Relaxed structures: amorphous SiO2/HfO2 with an oxide layer of 75% Gd and 25% Nd

Each slab has the added oxide between SiO2 below and HfO2 above. Learned potentials melted, quenched and relaxed it. DFT then relaxed only its middle, for up to 12 steps.

A slab (Gd6Hf24Nd2O108Si24), relaxed in r2SCAN:
164
Lattice="10.5 0 0 0 10.5 0 0 0 29" pbc="T T F"
O 8.869 8.301 5.177
O 10.175 5.834 5.298
O 0.759 0.532 5.434
O 6.502 7.397 5.424
O 6.655 10.052 5.427
O 0.396 3.266 5.48
O 6.299 2.237 5.563
O 8.28 4 5.578
O 0.887 8.255 5.738
Si 7.415 8.677 5.821
Si 10.03 7.358 5.864
Si 9.808 4.388 5.972
O 5.803 4.938 5.976
Si 6.811 3.659 6.17
Si 0.844 1.93 6.285
Si 6.358 0.833 6.408
Si 0.954 9.727 6.42
Si 6.037 6.415 6.619
O 2.39 1.992 6.848
O 4.859 0.7 7.124
O 2.43 9.941 7.088
O 7.738 0.859 7.306
O 4.779 7.23 7.261
O 9.678 7.114 7.428
O 10.159 9.803 7.442
O 10.222 1.77 7.484
O 7.6 8.695 7.463
Si 3.263 0.778 7.558
O 9.866 4.404 7.587
O 6.827 3.411 7.766
O 7.197 6.24 7.778
Si 9.21 0.554 7.953
Si 8.287 7.394 8.196
O 2.878 5.903 8.328
O 4.265 3.652 8.585
Si 3.914 7.117 8.604
O 1.573 3.772 8.924
Si 0.053 4.345 9.05
O 3.253 0.678 9.126
Si 5.859 3.472 9.053
Si 2.99 4.481 9.123
O 2.93 8.316 9.174
O 8.961 0.375 9.528
O 0.123 5.812 9.72
O 5.971 2.03 9.776
O 8.569 7.445 9.775
O 4.827 6.819 9.944
O 6.321 4.588 10.071
O 9.797 3.443 10.166
Si 9.91 6.963 10.627
O 0.589 8.101 10.638
Si 2.163 8.393 10.608
Si 3.283 0.748 10.701
O 3.246 4.883 10.743
Si 8.86 0.347 11.143
O 2.684 2.14 11.11
O 4.75 0.462 11.347
Si 5.952 1.579 11.328
Si 4.053 6.25 11.27
O 2.399 9.91 11.28
O 2.893 7.345 11.637
O 7.4 0.929 11.685
O 10.018 1.371 11.708
Si 9.973 2.989 11.734
Gd 7.23 5.258 11.843
O 9.033 9.439 11.842
O 9.307 6.33 11.991
O 5.666 2.734 12.436
O 8.6 3.488 12.494
O 4.932 5.816 12.539
O 0.65 3.686 12.647
Gd 3.027 3.436 12.738
O 4.331 9.161 13.541
Hf 2.589 9.961 13.582
O 2.819 1.441 13.678
O 0.907 8.92 13.957
Gd 8.945 9.416 13.993
Gd 9.666 4.939 14.08
O 7.36 5.149 14.059
Nd 7.166 2.417 14.344
O 6.897 8.882 14.298
O 8.994 0.998 14.592
Si 5.468 9.474 14.703
O 4.041 3.648 14.846
O 0.292 6.52 14.843
O 5.505 0.648 14.905
Nd 5.368 5.593 15.028
Si 0.811 7.947 15.32
O 2.708 10.325 15.52
Hf 3.663 1.641 15.558
O 9.638 3.622 15.972
O 4.875 8.63 15.97
O 6.438 3.803 16.14
O 10.014 8.71 16.064
Gd 0.007 1.527 16.187
O 2.157 7.883 16.159
O 2.083 2.492 16.428
Hf 3.414 9.136 17.249
O 4.118 0.649 17.401
O 8.662 0.587 17.457
O 4.757 5.659 17.52
O 8.174 5.639 17.685
O 0.963 10.423 17.725
Gd 2.964 4.053 17.803
O 1.003 5.192 17.793
Hf 9.704 4.247 17.89
Hf 9.618 9.355 17.946
Hf 6.419 4.384 17.992
O 10.423 2.455 18.442
O 7.883 8.515 18.472
O 5.062 3.081 18.565
O 4.896 8.569 18.595
O 7.946 3.23 18.717
O 2.614 7.712 18.684
O 10.196 7.806 19.11
Hf 4.468 1.299 19.25
Hf 8.166 1.341 19.225
Hf 4.488 6.849 19.239
Hf 1.232 1.134 19.302
O 2.694 2.479 19.263
Hf 1.194 6.508 19.306
Hf 8.271 6.835 19.303
O 6.388 0.596 19.694
O 6.384 5.797 19.686
O 2.902 0.02 19.811
O 9.807 0.153 19.795
O 2.925 5.414 19.789
O 9.829 5.356 19.786
O 1.118 1.405 21.409
O 4.621 1.4 21.408
O 8.126 1.404 21.413
O 1.122 6.655 21.421
O 4.624 6.65 21.418
O 8.129 6.653 21.417
O 1.125 4.128 21.617
O 4.621 4.124 21.607
O 8.126 4.127 21.612
O 1.126 9.375 21.609
O 4.627 9.373 21.603
O 8.13 9.375 21.606
Hf 2.874 5.242 21.904
Hf 6.374 5.241 21.898
Hf 9.876 5.244 21.905
Hf 2.876 10.49 21.889
Hf 6.378 10.491 21.892
Hf 9.877 10.494 21.895
Hf 1.123 2.652 22.999
Hf 4.622 2.653 22.994
Hf 8.124 2.655 22.999
Hf 1.126 7.909 23.004
Hf 4.627 7.907 22.998
Hf 8.128 7.907 22.999
O 2.872 1.359 23.36
O 6.373 1.36 23.365
O 9.874 1.362 23.369
O 2.876 3.801 23.431
O 6.37 3.801 23.422
O 9.873 3.804 23.431
O 2.876 6.614 23.375
O 6.379 6.611 23.369
O 9.875 6.614 23.379
O 2.879 9.056 23.422
O 6.377 9.053 23.42
O 9.877 9.058 23.427

A slab (Gd6Hf24Nd2O108Si24), relaxed in r2SCAN:
164
Lattice="10.5 0 0 0 10.5 0 0 0 29" pbc="T T F"
O 4.819 0.511 5.173
O 2.461 5.691 5.336
O 5.513 8.206 5.325
O 1.726 8.403 5.44
O 7.354 10.024 5.44
O 10.147 10.12 5.413
O 2.208 0.648 5.501
O 3.628 3.132 5.527
O 5.112 5.533 5.513
O 7.657 6.452 5.478
O 10.402 6.494 5.707
Si 3.611 1.467 5.849
Si 5.764 9.775 5.768
Si 3.704 4.766 5.939
Si 6.106 6.777 5.916
Si 1.202 9.896 5.919
Si 1.471 6.856 5.974
Si 8.765 9.824 6.257
Si 8.962 6.721 6.448
O 1.408 2.935 6.782
O 8.879 8.307 6.853
O 8.666 0.412 7.447
O 3.866 1.414 7.45
O 5.441 9.821 7.375
O 6.324 6.992 7.522
O 1.096 9.805 7.524
O 8.414 3.063 7.595
O 3.632 4.993 7.56
O 1.766 6.825 7.583
O 8.94 5.704 7.728
Si 7.987 1.631 8.244
Si 0.915 2.755 8.203
Si 5.03 0.634 8.266
O 6.371 1.542 8.317
Si 3.048 6.274 8.404
Si 8.961 4.293 8.525
O 4.09 7.516 8.603
O 0.04 3.918 8.885
Si 5.604 7.055 8.971
O 1.085 1.439 9.102
Si 0.941 10.261 9.061
O 4.611 0.32 9.745
O 8.392 1.771 9.831
O 2.244 9.596 9.834
O 10.128 9.861 9.826
O 5.409 5.652 9.853
O 2.524 5.94 9.935
O 6.354 8.149 9.905
O 8.315 4.397 10.006
O 6.167 3.214 10.428
Si 3.492 10.137 10.644
Si 7.734 3.038 10.715
O 3.689 3.56 10.846
Si 5.127 4.364 10.833
Si 6.095 8.878 11.333
Si 1.841 5.849 11.42
O 4.387 9.034 11.491
O 6.765 10.319 11.532
Gd 9.101 0.177 11.563
O 2.938 0.815 11.615
O 0.759 4.713 11.584
O 1.138 7.256 11.896
Si 3.471 2.38 12.007
O 8.066 2.664 12.214
O 5.39 4.858 12.425
O 10.492 1.49 12.483
O 4.925 2.106 12.577
O 3.002 5.763 12.627
O 6.434 7.875 12.566
O 10.319 9.269 12.903
O 2.308 2.74 13.028
Nd 10.435 3.585 13.258
Si 0.832 8.06 13.254
Hf 6.478 1.196 13.421
Gd 1.506 0.596 13.574
Si 4.169 5.177 13.577
O 8.184 0.21 13.752
Gd 7.055 6.081 13.839
Gd 4.482 8.521 13.84
O 2.247 8.769 13.798
O 8.934 5.179 14.213
O 5.351 10.393 14.3
O 4.902 6.361 14.412
O 0.193 7.44 14.64
O 6.861 2.686 14.706
O 3.85 4.078 14.693
Gd 9.003 9.264 14.977
O 1.289 2.078 15.288
O 0.469 10.218 15.423
O 7.208 7.717 15.56
O 1.209 4.844 15.774
Si 7.592 3.187 16.014
Hf 2.501 3.482 16.049
O 9.204 2.942 16.148
O 4.14 8.377 16.077
Gd 9.707 5.497 16.269
Nd 1.754 8.363 16.316
O 7.189 4.724 16.468
O 8.864 0.1 16.848
Hf 0.172 1.231 16.798
Hf 5.809 8.012 16.912
O 6.764 2.434 17.302
O 0.187 7.161 17.466
O 3.961 3.409 17.622
O 1.286 10.24 17.734
O 1.521 2.595 17.751
O 6.3 9.75 17.856
O 5.463 6.326 17.958
Hf 7.62 0.88 18.147
Hf 5.766 4.294 18.123
O 2.675 6.383 18.451
O 9.762 5.013 18.678
O 9.255 1.911 18.76
O 3.708 8.753 18.927
Hf 0.86 6.338 19.134
O 3.8 0.886 19.327
Hf 2.746 2.83 19.327
Hf 2.145 9.99 19.44
O 7.211 4.136 19.544
Hf 5.235 9.946 19.596
Hf 4.255 6.634 19.658
Hf 9.077 3.55 19.759
O 4.556 4.667 19.752
O 6.644 0.915 19.917
O 1.433 1.287 20.027
O 1.481 4.439 19.97
O 5.852 8.053 20.042
O 1.23 8.178 19.975
O 2.808 2.866 21.558
O 8.061 2.867 21.576
O 2.804 6.365 21.558
O 8.056 6.37 21.576
O 2.809 9.88 21.559
O 8.065 9.876 21.576
O 0.278 2.867 21.763
O 5.535 2.869 21.768
O 0.276 6.366 21.759
O 5.53 6.371 21.762
O 0.281 9.868 21.764
O 5.536 9.872 21.767
Hf 1.396 1.119 22.045
Hf 1.392 4.617 22.042
Hf 1.39 8.117 22.041
Hf 6.65 1.12 22.062
Hf 6.646 4.619 22.058
Hf 6.645 8.12 22.059
Hf 4.055 2.868 23.149
Hf 4.054 6.368 23.146
Hf 4.058 9.872 23.147
Hf 9.312 2.864 23.159
Hf 9.31 6.365 23.158
Hf 9.315 9.867 23.159
O 2.764 1.123 23.52
O 8.019 1.119 23.538
O 2.761 4.62 23.515
O 8.014 4.618 23.532
O 2.761 8.121 23.51
O 8.015 8.119 23.532
O 5.205 1.119 23.581
O 10.462 1.116 23.579
O 5.201 4.621 23.576
O 10.457 4.616 23.577
O 5.2 8.119 23.578
O 10.458 8.113 23.574

A slab (Gd6Hf24Nd2O108Si24), relaxed in r2SCAN:
164
Lattice="10.5 0 0 0 10.5 0 0 0 28" pbc="T T F"
O 3.032 5.545 5.117
O 3.666 2.724 5.194
O 1.016 7.548 5.152
O 10.329 9.98 5.342
O 8.821 7.913 5.418
O 6.169 8.656 5.542
O 4.324 0.111 5.578
O 1.853 0.997 5.725
O 9.912 2.078 5.838
O 6.963 6.157 5.782
Si 2.386 6.914 5.799
O 3.54 8.05 5.78
Si 10.304 8.427 5.82
Si 3.625 4.202 5.883
Si 3.38 1.358 6.045
Si 7.364 7.682 6.086
Si 4.714 9.126 6.123
Si 0.332 0.782 6.161
O 7.902 3.769 6.27
O 5.187 4.408 6.251
O 10.488 4.592 6.562
Si 6.7 4.818 6.628
Si 9.413 3.357 6.706
O 2.556 3.998 7.107
O 1.871 6.428 7.283
Si 1.29 4.928 7.519
O 10.494 8.426 7.451
O 3.558 1.579 7.652
O 7.48 7.823 7.685
O 4.841 9.188 7.724
O 0.295 0.471 7.764
O 6.757 5.049 8.239
O 9.469 2.91 8.267
Si 10.331 9.633 8.54
O 4.723 3.605 8.867
Si 4.166 2.091 9.068
O 1.001 4.868 9.12
Si 5.118 9.921 9.115
O 5.402 1.002 9.19
Si 7.714 8.437 9.161
O 8.863 9.595 9.154
Si 5.665 4.779 9.428
O 4.752 6.105 9.649
O 1.009 9.318 9.616
O 6.407 9.179 9.713
Si 9.462 2.512 9.814
O 3.756 9.687 9.995
O 8.152 7.279 10.195
O 0.181 1.605 10.256
O 8.072 1.807 10.282
O 3.207 1.955 10.334
Si 2.333 9.007 10.441
O 9.559 3.957 10.608
Si 0.391 4.877 10.612
O 2.596 7.412 10.575
O 6.326 4.37 10.871
Si 4.056 6.755 10.974
O 10.394 6.315 11.212
Si 8.91 6.933 11.588
O 5.033 7.933 11.573
Gd 1.67 1.47 11.719
O 1.467 4.255 11.694
Si 7.755 1.415 11.82
O 2.134 9.663 11.923
O 6.406 0.627 12.04
O 3.909 5.768 12.215
Si 7.034 4.428 12.326
O 7.949 5.8 12.323
Gd 4.679 9.935 12.543
O 7.787 2.994 12.573
O 9.176 8.154 12.583
O 9.005 0.863 12.716
Si 1.387 4.132 13.345
Gd 5.469 6.735 13.435
O 3.438 1.151 13.455
O 0.473 2.76 13.493
Nd 1.266 7.933 13.569
O 6.196 4.625 13.704
O 2.863 3.704 13.936
O 3.536 8.19 13.948
O 0.691 5.437 13.988
Hf 9.054 2.367 14.236
O 5.99 8.999 14.282
Gd 8.347 9.381 14.368
O 0.214 9.805 14.41
Si 3.483 2.308 14.566
O 7.489 1.167 14.752
O 8.784 7.25 15.186
O 4.913 2.449 15.363
O 8.982 4.054 15.453
O 5.191 6.631 15.645
O 2.376 1.916 15.736
Hf 9.968 5.88 15.734
Hf 4.462 8.522 15.67
Hf 1.018 0.319 15.85
O 9.842 1.536 15.872
O 1.124 7.087 15.909
O 2.521 9.469 16.026
Gd 5.838 4.515 16.11
Hf 6.349 1.147 16.338
O 4.867 10.261 16.637
O 7.592 10.029 16.852
O 7.331 2.785 17.054
O 3.827 4.314 17.142
O 0.61 4.057 17.163
O 0.271 9.54 17.266
Hf 1.78 8.159 17.438
Hf 9.347 2.767 17.465
Hf 2.486 2.878 17.62
O 3.847 8.019 17.68
O 9.598 6.203 17.792
O 0.834 1.595 17.882
O 6.099 5.555 18.203
O 3.398 1.396 18.435
O 5.97 0.933 18.573
Hf 4.286 10.178 18.591
Gd 3.948 5.871 18.685
O 1.801 6.624 18.738
O 9.039 1.18 18.779
Hf 7.552 10.3 18.8
Hf 0.496 5.119 18.858
Nd 7.715 6.744 18.943
Hf 0.27 0.05 18.963
O 2.163 9.457 19.223
O 9.403 3.885 19.295
O 2.225 3.983 19.345
O 6.013 8.893 19.342
O 9.22 9.071 19.4
O 0.55 5.144 20.976
O 4.059 5.144 20.972
O 7.556 5.143 20.975
O 0.554 10.397 20.975
O 4.061 10.399 20.97
O 7.564 10.393 20.979
O 0.554 2.619 21.164
O 4.057 2.622 21.165
O 7.555 2.615 21.165
O 0.558 7.872 21.167
O 4.062 7.874 21.155
O 7.564 7.869 21.167
Hf 2.305 3.74 21.457
Hf 5.808 3.74 21.459
Hf 9.304 3.739 21.457
Hf 2.311 8.991 21.453
Hf 5.815 8.991 21.454
Hf 9.311 8.992 21.465
Hf 4.058 6.409 22.549
Hf 0.557 1.155 22.556
Hf 4.059 1.156 22.554
Hf 7.557 1.155 22.56
Hf 0.555 6.406 22.556
Hf 7.557 6.404 22.557
O 2.306 5.119 22.922
O 5.809 5.118 22.928
O 9.306 5.115 22.928
O 2.313 10.367 22.921
O 5.809 10.368 22.923
O 9.312 10.366 22.936
O 2.306 2.308 22.984
O 5.806 2.309 22.989
O 9.305 2.307 22.985
O 2.312 7.558 22.978
O 5.806 7.559 22.979
O 9.308 7.556 22.992

A slab (Gd6Hf24Nd2O108Si24), relaxed in r2SCAN:
164
Lattice="10.5 0 0 0 10.5 0 0 0 29" pbc="T T F"
O 9.397 2.346 5.305
O 0.727 4.237 5.338
O 8.346 4.826 5.312
Si 9.644 3.925 5.707
O 1.41 1.772 5.774
O 10.32 10.194 5.796
O 6.551 6.678 5.918
O 3.377 3.662 5.982
Si 10.37 1.303 6.091
Si 1.814 3.294 6.185
O 2.364 9.515 6.3
Si 7.235 5.285 6.428
O 4.699 8.564 6.524
O 6.019 4.172 6.573
O 4.219 6.012 6.843
Si 0.819 9.331 6.75
Si 5.361 7.169 6.91
Si 4.443 4.417 6.966
O 0.429 7.787 7.079
O 9.6 4.135 7.294
Si 3.451 9.07 7.428
O 9.992 1.498 7.672
O 1.483 3.366 7.783
O 7.773 5.666 7.938
O 2.749 7.837 8.266
O 0.869 9.965 8.251
Si 0.24 4.218 8.412
Si 1.226 7.245 8.427
O 5.928 7.349 8.438
O 4.053 10.207 8.431
O 4.112 3.984 8.491
O 0.948 5.666 8.524
Si 10.428 0.563 8.926
Si 7.409 6.877 8.912
O 8.256 8.26 8.903
O 5.672 1.737 9.476
O 9.007 0.109 9.583
Si 4.999 0.267 9.646
O 0.635 7.895 9.787
O 6.322 9.824 9.78
O 10.318 3.781 9.905
Si 7.893 9.491 9.905
O 0.832 1.14 10.093
Si 4.085 4.132 10.117
O 7.964 2.879 10.225
O 7.731 6.219 10.344
O 3.401 5.513 10.645
Si 6.427 2.596 10.673
O 5.623 4.036 10.662
O 3.279 2.887 10.808
O 4.075 0.373 11.003
Si 9.285 3.26 11.05
Si 0.611 8.024 11.382
O 8.135 9.044 11.442
Si 0.499 0.784 11.643
Si 8.579 6.139 11.697
Si 3.437 1.642 11.83
O 0.367 9.627 11.811
O 9.875 1.986 11.936
O 9.876 7.067 11.862
O 8.937 4.575 12.025
O 1.894 7.299 12.023
O 6.429 1.895 12.092
Si 3.226 6.318 12.076
O 4.433 7.44 12.132
O 1.914 1.157 12.345
O 7.501 6.812 12.774
Si 7.568 8.508 12.842
O 6.116 9.271 13.023
O 3.993 1.98 13.314
O 3.266 5.349 13.347
Si 4.713 8.435 13.378
O 3.484 9.344 13.895
O 8.42 8.778 14.153
Nd 6.238 1.388 14.341
O 0.042 0.731 14.515
Nd 6.752 5.163 14.549
Gd 2.274 0.917 14.631
O 7.724 3.114 14.748
O 5.235 7.588 14.673
O 1.458 2.938 15.105
Gd 3.388 3.935 15.14
Gd 9.829 2.608 15.545
Gd 9.985 9.514 15.615
O 4.676 2.214 15.848
O 8.127 6.121 15.861
O 5.006 5.211 15.957
Gd 6.856 8.64 15.978
O 5.187 10.197 15.958
O 8.111 0.169 16.141
Gd 3.647 8.594 16.138
O 1.721 9.916 16.238
O 10.216 4.503 17.431
O 5.467 7.671 17.432
O 2.937 4.505 17.497
Hf 4.91 0.983 17.572
O 10.115 1.806 17.632
O 2.873 7.046 17.649
O 2.918 1.736 17.695
O 10.393 7.054 17.735
O 8.079 8.004 17.67
O 6.709 2.087 17.797
Hf 4.746 5.751 17.825
Hf 8.591 5.881 17.784
O 10.045 9.891 17.85
O 6.667 5.201 18.111
Hf 1.328 5.638 18.128
Hf 1.448 0.322 18.153
Hf 8.207 0.484 18.213
O 3.506 9.795 18.212
O 6.335 10.059 18.331
Hf 3.085 3.069 19.228
Hf 10.109 3.093 19.221
Hf 6.711 8.259 19.203
Hf 6.655 3.421 19.288
O 4.735 4.283 19.321
O 8.522 4.293 19.302
Hf 9.935 8.385 19.263
Hf 2.998 8.213 19.354
O 1.33 4.202 19.517
O 1.31 9.366 19.5
O 4.763 1.759 19.617
O 1.33 1.671 19.722
O 8.42 1.817 19.743
O 4.825 7.179 19.746
O 8.338 9.564 19.705
O 1.43 6.869 19.777
O 8.38 6.932 19.756
O 3.105 2.91 21.368
O 6.605 2.912 21.369
O 10.099 2.914 21.37
O 3.104 8.161 21.38
O 6.606 8.164 21.382
O 10.097 8.165 21.383
O 3.106 0.383 21.566
O 6.607 0.383 21.569
O 10.106 0.385 21.569
O 3.107 5.636 21.572
O 6.608 5.637 21.574
O 10.107 5.638 21.576
Hf 1.356 1.499 21.851
Hf 4.858 1.498 21.852
Hf 8.356 1.501 21.854
Hf 4.859 6.75 21.865
Hf 1.357 6.751 21.866
Hf 8.356 6.754 21.869
Hf 3.107 4.161 22.954
Hf 6.608 4.16 22.957
Hf 10.107 4.162 22.957
Hf 3.106 9.417 22.961
Hf 6.607 9.416 22.963
Hf 10.105 9.418 22.964
O 1.356 2.868 23.322
O 4.856 2.867 23.323
O 8.355 2.869 23.329
O 1.354 8.122 23.336
O 4.856 8.121 23.337
O 8.354 8.122 23.344
O 1.358 0.064 23.382
O 4.855 0.063 23.383
O 8.357 0.065 23.385
O 1.36 5.309 23.388
O 4.857 5.307 23.387
O 8.358 5.309 23.389

A slab (Gd6Hf24Nd2O108Si24), relaxed in r2SCAN:
164
Lattice="10.5 0 0 0 10.5 0 0 0 29" pbc="T T F"
O 9.19 0.723 5.029
O 6.332 1.3 5.008
O 3.861 0.31 5.171
O 1.359 10.039 5.255
O 3.289 8.157 5.435
O 3.444 5.372 5.588
Si 7.74 1.018 5.782
Si 2.856 9.693 5.817
Si 10.483 0.13 5.9
Si 4.929 1.329 5.862
O 4.402 2.863 5.942
Si 3.821 6.833 6.214
O 5.456 6.79 6.231
Si 3.469 4.04 6.537
O 7.414 4.981 6.501
O 1.947 3.514 6.587
O 8.003 7.577 6.597
O 7.447 10.14 6.564
O 9.841 3.925 6.735
O 0.426 1.409 6.77
O 7.867 2.301 6.769
O 9.927 9.384 6.773
Si 6.879 6.454 6.926
Si 0.567 2.962 7.161
Si 8.284 3.799 7.197
Si 8.409 9.022 7.202
O 5.157 0.792 7.395
O 3.045 9.826 7.448
O 3.082 6.84 7.692
O 3.98 4.497 8.042
O 5.314 8.679 8.215
Si 4.472 10.071 8.221
O 6.716 6.516 8.545
O 0.556 2.949 8.779
O 8.104 3.951 8.789
Si 3.404 5.777 8.846
O 8.279 9.181 8.794
Si 5.71 7.506 9.29
O 2.101 5.323 9.583
O 4.608 0.127 9.749
O 6.335 2.281 9.879
O 4.448 6.596 9.867
Si 7.583 3.268 10.155
Si 0.031 2.801 10.319
Si 7.789 9.126 10.352
Si 5.777 0.935 10.638
O 8.952 2.512 10.587
O 6.486 8.077 10.577
O 7.137 0.024 10.74
O 0.266 6.729 10.709
Si 1.298 5.511 10.968
O 0.711 1.566 11.126
O 0.415 4.158 11.143
O 7.129 4.402 11.232
O 8.988 8.633 11.278
Si 9.822 7.362 11.887
O 5.224 1.265 12.07
O 2.398 5.721 12.133
O 8.726 6.232 12.277
Si 7.641 5.103 12.617
Nd 4.47 6.859 12.646
Si 1.237 1.726 12.652
O 2.507 2.715 12.67
O 0.296 7.733 13.07
O 1.83 0.357 13.267
O 6.417 5.825 13.421
O 8.284 3.911 13.529
O 0.122 2.437 13.7
O 4.419 8.91 13.742
Gd 3.978 1.25 13.777
Gd 2.241 4.366 14.097
Si 9.584 3.543 14.426
Gd 1.392 8.981 14.406
O 3.554 6.153 14.501
O 7.017 8.774 14.539
O 9.695 9.895 14.474
O 10.461 4.906 14.612
O 3.869 3.047 15.031
Si 5.457 9.29 14.964
Si 8.557 8.99 15.159
O 5.318 0.327 15.357
O 9.066 7.46 15.399
O 9.2 2.852 15.832
Gd 6.895 6.485 15.792
O 1.577 7.395 16.14
Gd 10.128 0.809 16.247
O 5.144 8.254 16.22
O 1.512 10.268 16.185
Hf 10.426 6.153 16.331
O 1.837 4.805 16.352
O 5.258 5.313 16.486
Hf 3.372 6.148 16.506
O 8.334 9.721 16.595
O 8.446 5.232 16.675
Nd 4.911 3.115 17.033
O 2.984 2.253 17.991
O 7.128 2.587 17.988
Hf 8.795 3.741 18.012
O 10.12 7.574 18.041
O 10.462 2.437 18.093
O 0.053 5.034 18.073
O 3.515 7.42 18.128
O 6.989 7.523 18.076
Gd 1.687 9.063 18.114
O 3.462 4.819 18.195
O 10.216 10.245 18.208
Hf 5.207 8.765 18.279
Hf 1.704 3.812 18.426
Hf 8.546 9.097 18.582
O 3.817 10.12 18.553
O 6.622 10.132 18.684
O 8.489 5.187 19.481
Hf 10.404 1.135 19.73
Hf 3.251 1.205 19.666
Hf 7.042 1.386 19.666
Hf 10.454 6.431 19.7
Hf 3.521 6.187 19.769
Hf 6.921 6.355 19.772
O 1.606 0.061 19.853
O 1.684 5.213 19.926
O 5.313 5.272 19.877
O 8.645 0.054 20.017
O 5.145 2.052 20.026
O 8.713 2.583 20.095
O 1.551 7.713 20.101
O 5.174 7.855 20.116
O 1.636 2.587 20.158
O 8.663 7.751 20.189
O 3.405 1.387 21.796
O 6.907 1.387 21.796
O 10.408 1.386 21.795
O 3.406 6.636 21.8
O 6.904 6.638 21.8
O 10.409 6.637 21.799
O 3.406 3.909 21.992
O 6.907 3.909 21.99
O 10.406 3.908 21.988
O 3.409 9.161 21.989
O 6.905 9.158 21.993
O 10.406 9.158 21.99
Hf 1.655 2.791 22.28
Hf 5.156 2.792 22.28
Hf 8.656 2.791 22.28
Hf 1.657 8.041 22.283
Hf 5.155 8.04 22.286
Hf 8.656 8.041 22.284
Hf 3.408 0.126 23.378
Hf 6.907 0.124 23.379
Hf 10.407 0.126 23.376
Hf 3.405 5.375 23.381
Hf 6.906 5.375 23.379
Hf 10.407 5.374 23.378
O 5.157 1.409 23.747
O 8.656 1.411 23.749
O 1.655 1.415 23.753
O 1.653 4.223 23.807
O 5.157 4.22 23.809
O 8.657 4.221 23.807
O 1.656 6.665 23.756
O 5.153 6.66 23.755
O 8.656 6.662 23.753
O 1.658 9.475 23.806
O 5.155 9.469 23.814
O 8.657 9.471 23.811

A slab (Gd6Hf24Nd2O108Si24), relaxed in r2SCAN:
164
Lattice="10.5 0 0 0 10.5 0 0 0 29" pbc="T T F"
O 3.067 4.83 5.158
O 4.667 7.1 5.226
O 5.625 4.54 5.278
O 2.52 8.545 5.353
O 5.421 1.825 5.539
O 1.335 2.779 5.568
O 0.708 10.421 5.61
Si 4.436 5.567 5.672
O 0.04 7.7 5.688
O 4.965 9.688 5.671
O 9.241 5.176 5.798
O 7.597 3.036 6.037
Si 4.02 8.399 5.962
O 3.071 0.876 6.059
Si 5.995 3.208 6.143
Si 1.106 8.886 6.071
Si 1.522 1.25 6.173
Si 2.011 4.146 6.2
Si 4.64 0.647 6.304
Si 10.241 6.297 6.466
O 1.077 5.396 6.654
Si 8.636 4.002 6.768
O 4.352 5.691 7.293
O 9.753 3.099 7.509
O 2.792 3.655 7.553
O 3.855 8.33 7.592
O 1.115 1.322 7.718
O 5.402 3.393 7.667
O 1.316 8.785 7.697
O 5.012 0.699 7.889
O 7.817 4.798 7.924
O 9.558 6.74 7.885
Si 4.153 4.334 8.152
Si 10.461 2.067 8.527
Si 2.661 8.774 8.614
Si 8.626 5.834 8.854
O 3.063 10.184 9.252
Si 4.442 0.505 9.444
O 9.641 1.054 9.456
O 0.803 3.046 9.533
O 3.998 4.495 9.707
O 9.449 4.839 9.828
O 7.709 6.731 9.833
O 2.676 7.761 9.839
O 1.419 5.603 10.102
Si 0.414 4.385 10.288
O 5.625 10.292 10.296
O 3.941 1.688 10.467
O 8.149 10.008 10.799
Si 9.611 0.216 10.891
Si 2.195 6.732 10.928
O 0.263 9.556 11.005
O 5.991 5.247 11.122
Si 4.474 4.797 11.207
Si 7.196 6.315 11.322
Si 6.796 0.186 11.362
O 6.922 1.734 11.726
O 3.486 6.032 11.682
O 0.244 4.07 11.852
Si 3.648 2.053 12.044
O 9.683 1.209 12.161
O 4.302 3.55 12.181
O 8.255 5.544 12.236
O 1.381 7.414 12.151
O 6.563 7.524 12.162
O 2.047 2.26 12.339
Gd 8.509 3.22 12.332
Si 0.669 8.911 12.469
O 6.539 10.021 12.857
Si 1.154 3.405 13.052
O 4.192 1.095 13.222
O 4.337 8.576 13.22
O 1.845 9.756 13.196
Si 5.943 8.553 13.265
O 9.946 8.978 13.479
O 1.952 4.567 13.798
O 7.277 3.515 14.006
Gd 3.148 6.676 14
O 10.461 2.994 14.074
Gd 6.469 1.476 14.383
Nd 7.365 5.765 14.413
Hf 3.327 10.115 14.537
Nd 10.362 0.462 14.627
O 4.99 5.723 14.565
O 6.525 8.105 14.716
O 1.493 6.459 15.374
O 5.158 10.376 15.425
O 9.235 5.519 15.543
O 1.947 0.479 15.636
O 8.404 1.208 15.637
Hf 0.567 4.736 15.576
O 3.537 8.369 15.731
O 5.415 2.331 16.1
O 1.571 3.168 16.343
Gd 4.865 4.415 16.267
Hf 5.489 8.741 16.465
O 6.768 5.145 17.224
O 10.441 0.295 17.422
Gd 1.966 7.181 17.401
O 3.441 5.512 17.477
O 7.048 7.977 17.519
O 10.443 8.152 17.485
O 6.825 0.03 17.563
Hf 1.529 1.674 17.61
O 0.362 5.38 17.552
Gd 8.843 6.67 17.648
Hf 8.638 1.315 17.657
O 3.45 0.911 17.858
Hf 5.405 1.528 17.92
O 10.017 2.702 18.176
O 4.742 8.765 18.346
O 7.225 2.514 18.497
O 4.875 3.365 18.553
O 1.962 3.197 19.021
Hf 10.486 9.399 19.05
Hf 6.773 4.403 19.067
O 1.906 8.582 19.117
Hf 0.204 4.279 19.178
Hf 3.42 4.619 19.234
Hf 7.09 9.262 19.171
Hf 3.37 9.921 19.262
O 8.694 5.198 19.446
O 8.658 0.231 19.464
O 8.765 8.229 19.459
O 1.548 0.491 19.611
O 5.266 0.393 19.713
O 5.233 5.596 19.729
O 1.717 5.697 19.707
O 3.451 4.417 21.294
O 6.951 4.418 21.293
O 10.454 4.418 21.293
O 3.451 9.667 21.292
O 6.953 9.668 21.29
O 10.453 9.669 21.291
O 3.453 1.695 21.487
O 6.952 1.694 21.485
O 10.454 1.696 21.486
O 3.453 6.943 21.489
O 6.954 6.944 21.485
O 10.453 6.945 21.486
Hf 1.702 0.582 21.776
Hf 5.202 0.581 21.775
Hf 8.703 0.582 21.774
Hf 1.702 5.831 21.778
Hf 5.202 5.83 21.777
Hf 8.703 5.831 21.777
Hf 3.453 3.166 22.877
Hf 6.953 3.166 22.876
Hf 10.454 3.167 22.875
Hf 3.454 8.417 22.877
Hf 6.953 8.417 22.873
Hf 10.453 8.418 22.876
O 8.702 4.46 23.249
O 1.701 9.712 23.25
O 5.204 9.712 23.249
O 8.701 9.711 23.247
O 1.704 2.019 23.3
O 5.203 2.021 23.3
O 8.702 2.019 23.299
O 1.7 4.462 23.253
O 5.202 4.462 23.252
O 1.703 7.27 23.302
O 5.204 7.272 23.299
O 8.703 7.27 23.301
